Relaxed point defects in Bi2Ge2S5 (P-3m1)

Each is one defect in a periodic cell, named by the atoms that it adds and removes. Nearby atoms may have rearranged, and its site needn't be the most stable one. Unless it was free, the lattice is the bulk crystal's, which may come from another functional.

Cd in place of one Bi atom (Bi13CdGe14S35, charge -1), relaxed in r2SCAN+rVV10:
63
Lattice="7.8499 6.7982 0 -1.9625 10.1973 0 0 0 15.658" pbc="T T T"
S -1.85 10.154 0.001
S 5.918 10.36 0.006
S 4.061 13.631 0.023
Ge -0.153 8.993 1.545
Ge 1.878 12.224 1.542
Ge 5.76 12.287 1.501
Ge -0.071 2.122 1.598
Ge 1.942 5.449 1.552
Ge 5.895 5.523 1.62
Ge 3.857 8.899 1.62
S 0.096 4.476 3.021
S 4.01 4.598 3.04
S 5.959 7.964 3.004
S 0.033 11.35 3.001
S 3.924 11.295 2.969
S 2.087 7.993 3.05
S 5.887 14.995 3.116
Bi 1.963 3.33 4.924
Bi 0.026 6.806 4.938
Bi 5.926 10.146 4.931
Bi 3.98 6.745 4.982
Bi 1.964 10.135 4.968
Bi 3.93 13.582 4.995
Cd 5.881 16.853 5.114
S 0.04 2.163 6.291
S 5.89 5.604 6.45
S 2.001 5.683 6.407
S 0.051 9.027 6.401
S 3.977 9.096 6.439
S 2.011 12.47 6.443
S 5.988 12.481 6.418
S 0.025 4.596 9.227
S 3.913 4.579 9.218
S 1.949 7.993 9.214
S 5.899 7.988 9.194
S 0.002 11.402 9.218
S 3.932 11.428 9.214
S 5.905 14.793 9.212
Bi 1.947 3.402 10.734
Bi -0.022 6.816 10.696
Bi 3.918 6.814 10.673
Bi 7.836 6.819 10.723
Bi 1.948 10.219 10.71
Bi 5.887 10.2 10.724
Bi 3.907 13.601 10.706
S -0.026 2.358 12.59
S 2.011 5.737 12.629
S 5.878 5.814 12.607
S 3.975 9.137 12.622
S 0.036 9.186 12.581
S 2.01 12.529 12.593
S 5.902 12.506 12.6
Ge -0.128 4.424 14.142
Ge 5.722 7.764 14.065
Ge 3.83 11.253 14.118
Ge 3.777 4.454 14.164
Ge 1.894 7.723 14.189
Ge -0.052 11.121 14.151
Ge 5.854 14.559 14.215
S 1.994 3.515 15.643
S -0.003 6.844 15.643
S 3.869 6.802 15.595
S 1.951 10.28 15.627

Cd in place of one Bi atom (Bi13CdGe14S35, charge +1), relaxed in r2SCAN+rVV10:
63
Lattice="7.8499 6.7982 0 -1.9625 10.1973 0 0 0 15.658" pbc="T T T"
S 3.578 13.496 0.09
S 0.164 7.209 0.155
Ge -0.081 2.362 1.487
Ge 5.856 5.842 1.466
Ge 1.951 5.971 1.503
Ge -0.199 9.123 1.535
Ge 1.827 12.679 1.476
Ge 4.11 9.09 1.552
Ge 5.857 12.59 1.611
S -0.002 4.553 2.875
S 5.835 7.957 2.872
S 5.914 14.618 2.915
S 4.014 4.581 2.998
S 2.064 7.812 3.048
S 4.14 11.314 2.996
S -0.853 11.113 4.046
Bi 2.116 3.555 4.733
Bi 1.775 10.279 4.843
Bi 5.87 10.26 4.817
Bi 0.072 6.839 4.917
Bi 4.012 13.657 4.948
Bi 4.064 6.889 4.958
S 0.252 1.731 5.767
S 2.068 5.664 6.319
S 3.95 9.182 6.289
S 1.976 12.456 6.292
S 5.963 12.431 6.399
S 5.716 5.461 6.596
S 0.45 8.844 6.582
Cd -1.822 9.76 7.176
S 0.023 4.509 9.114
S 3.837 11.308 9.139
S 3.908 4.526 9.231
S 5.929 7.834 9.176
S 2.096 7.864 9.201
S -0.108 11.232 9.179
S 5.891 14.831 9.26
Bi 1.92 3.43 10.639
Bi 1.974 10.174 10.593
Bi 5.865 10.232 10.612
Bi 0.056 6.769 10.673
Bi 3.958 6.787 10.711
Bi 3.879 13.592 10.694
Bi 7.828 6.83 10.801
S 5.968 12.405 12.449
S 1.879 5.557 12.497
S 2.025 12.422 12.549
S -0.058 2.466 12.579
S 5.934 5.486 12.632
S -0.082 8.907 12.622
S 3.964 9.131 12.572
Ge -0.055 4.569 13.816
Ge 5.918 14.879 14.029
Ge 5.808 8.082 14.085
Ge 3.721 11.404 14.054
Ge 3.946 4.577 14.196
Ge 1.872 8.166 14.194
Ge 0.059 11.442 14.2
S 1.908 10.29 15.458
S 2.012 3.265 15.587
S 4.006 6.781 15.59
S 5.965 9.943 15.65
S -1.904 10.115 15.578
